Relaxed point defects in MgY4Si3 (I4/mcm)

Each is one defect in a periodic cell, named by the atoms that it adds and removes. Nearby atoms may have rearranged, and its site needn't be the most stable one. Unless it was free, the lattice is the bulk crystal's, which may come from another functional.

One Y vacancy (Mg8Si24Y31, net moment 4.2 μB), relaxed in r2SCAN:
63
Lattice="-7.1668 -7.1668 0 7.1668 -7.1668 0 0 0 14.4229" pbc="T T T"
Mg 0.003 -14.316 0.009
Mg -3.566 -10.747 0.009
Si -4.419 -8.003 0.017
Si 2.757 -7.993 0.026
Si -2.718 -6.301 0.027
Si 0.862 -4.425 0.022
Si -0.842 -2.722 0.022
Mg 3.519 -10.699 0.11
Mg 0.051 -7.231 0.11
Y -1.216 -11.967 2.04
Y -2.284 -8.414 2.06
Y 4.835 -8.425 2.059
Y -4.831 -5.868 2.06
Y 2.325 -5.915 2.059
Y -1.252 -4.835 2.069
Y 1.285 -2.298 2.053
Si 0.003 -14.306 3.564
Si -3.556 -10.748 3.564
Si -0.04 -7.103 3.628
Si -3.52 -3.623 3.628
Y 2.277 -8.474 5.004
Y 4.838 -5.913 5.139
Y 1.275 -4.835 5.142
Y -1.251 -2.308 5.142
Y 1.259 -12.054 5.19
Y -1.304 -9.491 5.19
Y -4.845 -8.429 5.161
Y -2.341 -5.924 5.169
Si -0.864 -11.614 7.214
Mg 3.578 -10.746 7.19
Si 0.845 -9.906 7.182
Si -2.738 -8.031 7.227
Si 4.408 -8.04 7.172
Mg 0.004 -7.172 7.19
Si -4.448 -6.321 7.227
Si 2.71 -6.342 7.172
Si -0.853 -4.437 7.199
Mg 3.574 -3.594 7.216
Si 0.855 -2.729 7.21
Mg -0.01 -0.009 7.216
Y 2.305 -8.445 9.24
Y 4.831 -5.92 9.247
Y 1.264 -4.858 9.247
Y -1.275 -2.319 9.247
Y 1.262 -12.015 9.263
Y -1.264 -9.488 9.263
Y -4.849 -8.433 9.273
Y -2.318 -5.902 9.258
Si 7.148 -7.182 10.819
Si 0.015 -7.149 10.817
Si -3.565 -3.568 10.817
Si 3.568 -3.602 10.819
Y -1.251 -12.001 12.344
Y 1.269 -9.481 12.369
Y -2.3 -8.415 12.383
Y 4.849 -8.442 12.399
Y -4.831 -5.884 12.383
Y 2.308 -5.901 12.399
Y -1.263 -4.847 12.399
Y 1.278 -2.306 12.388
Si 0.847 -11.602 14.405
Si -0.852 -9.903 14.405
Si 4.454 -6.297 14.417

One Mg vacancy (Mg7Si24Y32, net moment 6 μB), relaxed in r2SCAN:
63
Lattice="-7.1668 -7.1668 0 7.1668 -7.1668 0 0 0 14.4229" pbc="T T T"
Si 0.87 -11.555 0
Si -0.846 -9.892 0
Si -4.389 -8.036 0
Si 2.726 -8.013 0
Mg 0 -7.167 0
Si -2.726 -6.321 0
Si 4.389 -6.297 0
Si 0.846 -4.441 0
Mg -3.583 -3.583 0
Mg 3.583 -3.583 0
Si -0.87 -2.778 0
Y -1.24 -12.049 2.004
Y 4.882 -8.407 2.004
Y -4.882 -5.927 2.004
Y 1.24 -2.285 2.004
Y 1.274 -9.475 2.057
Y -2.309 -8.44 2.057
Y 2.309 -5.893 2.057
Y -1.274 -4.858 2.057
Si 0 -7.167 3.621
Si -3.583 -3.583 3.567
Si 3.583 -3.583 3.567
Si 0 0 3.68
Y 1.284 -11.996 5.155
Y -1.26 -9.49 5.159
Y -4.829 -8.451 5.155
Y 2.323 -8.427 5.159
Y -2.323 -5.907 5.159
Y 4.829 -5.883 5.155
Y 1.26 -4.844 5.159
Y -1.284 -2.338 5.155
Si -0.85 -11.6 7.211
Si 0.861 -9.893 7.211
Si -2.726 -8.028 7.211
Si 4.433 -8.017 7.211
Mg 0 -7.167 7.211
Si -4.433 -6.317 7.211
Si 2.726 -6.306 7.211
Si -0.861 -4.441 7.211
Mg -3.583 -3.583 7.211
Mg 3.583 -3.583 7.211
Si 0.85 -2.734 7.211
Mg 0 0 7.211
Y 1.284 -11.996 9.268
Y -1.26 -9.49 9.264
Y -4.829 -8.451 9.268
Y 2.323 -8.427 9.264
Y -2.323 -5.907 9.264
Y 4.829 -5.883 9.268
Y 1.26 -4.844 9.264
Y -1.284 -2.338 9.268
Si 0 0 10.743
Si 0 -7.167 10.802
Si -3.583 -3.583 10.856
Si 3.583 -3.583 10.856
Y -1.24 -12.049 12.419
Y 1.274 -9.475 12.366
Y -2.309 -8.44 12.366
Y 4.882 -8.407 12.419
Y -4.882 -5.927 12.419
Y 2.309 -5.893 12.366
Y -1.274 -4.858 12.366
Y 1.24 -2.285 12.419

One Si vacancy (Mg8Si23Y32, net moment 1.7 μB), relaxed in r2SCAN:
63
Lattice="-7.1668 -7.1668 0 7.1668 -7.1668 0 0 0 14.4229" pbc="T T T"
Mg -0.01 -14.319 0
Si 0.879 -11.58 0
Mg -3.569 -10.76 0
Si -0.83 -9.871 0
Si -4.44 -8.024 0
Mg -0.053 -7.152 0
Si -2.73 -6.313 0
Si 4.463 -6.287 0
Si 0.857 -4.447 0
Mg -3.569 -3.636 0
Si -0.863 -2.726 0
Y 4.819 -8.402 2.016
Y 2.348 -5.932 2.016
Y 1.257 -2.327 2.044
Y -1.246 -11.996 2.054
Y 1.257 -9.493 2.063
Y -2.321 -8.437 2.055
Y -4.854 -5.905 2.055
Y -1.263 -4.847 2.06
Si -0.007 -7.155 3.604
Si -3.571 -3.59 3.604
Si 3.562 -3.588 3.589
Si -0.005 -0.021 3.589
Y 2.332 -8.419 5.141
Y 1.264 -4.853 5.148
Y -1.269 -2.319 5.148
Y 1.264 -12.008 5.151
Y -1.257 -9.486 5.151
Y -4.851 -8.434 5.157
Y -2.326 -5.909 5.165
Y 4.852 -5.898 5.153
Si -0.849 -11.599 7.211
Si 0.858 -9.892 7.211
Si -2.734 -8.029 7.211
Si 4.442 -8.016 7.211
Mg 0.001 -7.165 7.211
Si -4.446 -6.317 7.211
Si 2.734 -6.308 7.211
Si -0.855 -4.438 7.211
Mg -3.582 -3.583 7.211
Mg 3.581 -3.583 7.211
Si 0.85 -2.734 7.211
Mg 0 -0.002 7.211
Y 1.264 -12.008 9.271
Y -1.257 -9.486 9.271
Y -4.851 -8.434 9.266
Y 2.332 -8.419 9.282
Y -2.326 -5.909 9.258
Y 4.852 -5.898 9.269
Y 1.264 -4.853 9.275
Y -1.269 -2.319 9.275
Si -0.007 -7.155 10.819
Si -3.571 -3.59 10.819
Si 3.562 -3.588 10.834
Si -0.005 -0.021 10.834
Y -1.246 -11.996 12.369
Y 1.257 -9.493 12.36
Y -2.321 -8.437 12.368
Y 4.819 -8.402 12.407
Y -4.854 -5.905 12.368
Y 2.348 -5.932 12.407
Y -1.263 -4.847 12.363
Y 1.257 -2.327 12.379
